Relaxed surfaces of YAl3O6 (C2/m)

Miller indices refer to the conventional cell with roughly a = 4.9 Å, b = 8.4 Å, c = 5.6 Å, beta = 106.8°. A slab's termination, or an adsorbate's site, needn't be the most stable one. Unless it was free, the lattice is the bulk crystal's, which may come from another functional.

A (131) slab (15 Al, 30 O and 5 Y atoms), relaxed in r2SCAN:
50
Lattice="6.8467 0 0 3.3716 7.68 0 0 0 24.0069" pbc="T T F"
O 2.586 5.108 7.597
O 8.254 7.509 7.581
O 3.685 2.45 7.752
Al 3.287 0.689 7.947
Al 2.094 3.32 7.918
Al 7.721 5.782 7.948
Y 3.585 7.055 7.927
O 1.457 1.347 7.957
O 7.251 4.024 8.008
O 5.959 6.59 7.988
O 3.195 0.698 9.801
O 2.067 3.2 9.788
O 7.697 5.809 9.815
Al 1.436 1.44 9.944
Y 4.317 2.73 9.885
Al 7.162 3.972 9.88
Al 5.962 6.537 9.917
O 4.232 7.3 10.04
O 6.541 2.198 10.103
O 5.384 4.707 10.084
O 7.149 4.034 11.818
O 5.983 6.518 11.809
O 1.411 1.4 11.858
Al 6.553 2.18 12.003
Al 5.383 4.749 12.015
Y 8.239 6.02 12.003
Al 4.248 7.292 11.991
O 4.848 2.961 12.149
O 5.957 0.327 12.188
O 3.648 5.523 12.198
O 6.565 2.163 13.903
O 4.247 7.334 13.923
O 5.399 4.741 13.966
Al 5.944 0.389 14.126
Y 1.942 1.63 14.122
Al 4.824 2.921 14.063
Al 3.669 5.504 14.09
O 4.193 1.161 14.219
O 3.064 3.663 14.206
O 8.78 6.231 14.191
O 5.855 0.337 15.999
O 4.803 3.014 16.05
O 3.672 5.45 16.019
Al 4.165 1.041 16.089
Al 2.972 3.672 16.06
Y 6.046 4.986 16.08
Al 8.756 6.259 16.059
O 2.575 1.911 16.255
O 8.224 4.531 16.426
O 7.044 6.933 16.41

A (10-1) slab (15 Al, 30 O and 5 Y atoms), relaxed in r2SCAN:
50
Lattice="6.2499 0 0 0 8.4285 0 0 0 23.9831" pbc="T T F"
O 5.025 2.871 7.585
O 5.025 5.557 7.585
O 4.946 0 7.776
Al 6.145 1.399 7.908
Y 3.246 4.214 7.919
Al 6.145 7.03 7.908
O 1.127 0 7.962
O 1.264 2.864 7.974
Al 6.203 4.214 7.982
O 1.264 5.564 7.974
O 6.211 1.41 9.777
O 0.011 4.214 9.824
O 6.211 7.018 9.777
Al 1.242 0 9.874
Y 4.358 0 9.894
Al 1.279 2.76 9.902
Al 1.279 5.669 9.902
O 2.572 4.214 9.997
O 2.539 1.378 10.09
O 2.539 7.051 10.09
O 1.272 2.856 11.794
O 1.272 5.573 11.794
O 1.272 0 11.858
Al 2.539 1.421 11.992
Al 2.539 4.214 11.992
Y 5.664 4.214 11.992
Al 2.539 7.008 11.992
O 3.806 0 12.126
O 3.805 2.856 12.189
O 3.805 5.573 12.189
O 2.538 1.378 13.893
O 2.538 7.051 13.893
O 2.505 4.214 13.986
Y 0.719 0 14.089
Al 3.835 0 14.109
Al 3.798 2.76 14.081
Al 3.798 5.669 14.081
O 5.116 1.41 14.206
O 5.066 4.214 14.16
O 5.116 7.018 14.206
O 3.95 0 16.021
O 3.814 2.864 16.01
Al 5.124 4.214 16.002
O 3.814 5.564 16.01
Al 5.182 1.399 16.076
Y 1.831 4.214 16.064
Al 5.182 7.03 16.076
O 0.131 0 16.208
O 0.052 2.871 16.398
O 0.052 5.557 16.398

A (010) slab (9 Al, 18 O and 3 Y atoms), relaxed in r2SCAN:
30
Lattice="4.867 0 0 -1.6071 5.3324 0 0 0 26.5959" pbc="T T F"
O 3.444 0.989 7.69
O -0.184 4.343 7.69
Al 0 0 7.888
Al 2.434 0 8.955
O 0.834 1.066 9.099
Y -0.804 2.666 9.079
O 2.426 4.266 9.099
O 3.278 0.976 10.436
O -0.018 4.356 10.436
Al 0 0 10.563
Al 2.434 0 11.841
O 0.829 1 11.93
O 2.431 4.333 11.93
Al 0 0 13.298
O 3.205 1.022 13.298
Y 1.63 2.666 13.298
O 0.055 4.311 13.298
O 0.829 1 14.666
O 2.431 4.333 14.666
Al 2.434 0 14.755
Al 0 0 16.033
O 3.278 0.976 16.159
O -0.018 4.356 16.159
O 0.834 1.066 17.497
Y -0.804 2.666 17.517
O 2.426 4.266 17.497
Al 2.434 0 17.641
Al 0 0 18.708
O 3.444 0.989 18.906
O -0.184 4.343 18.906
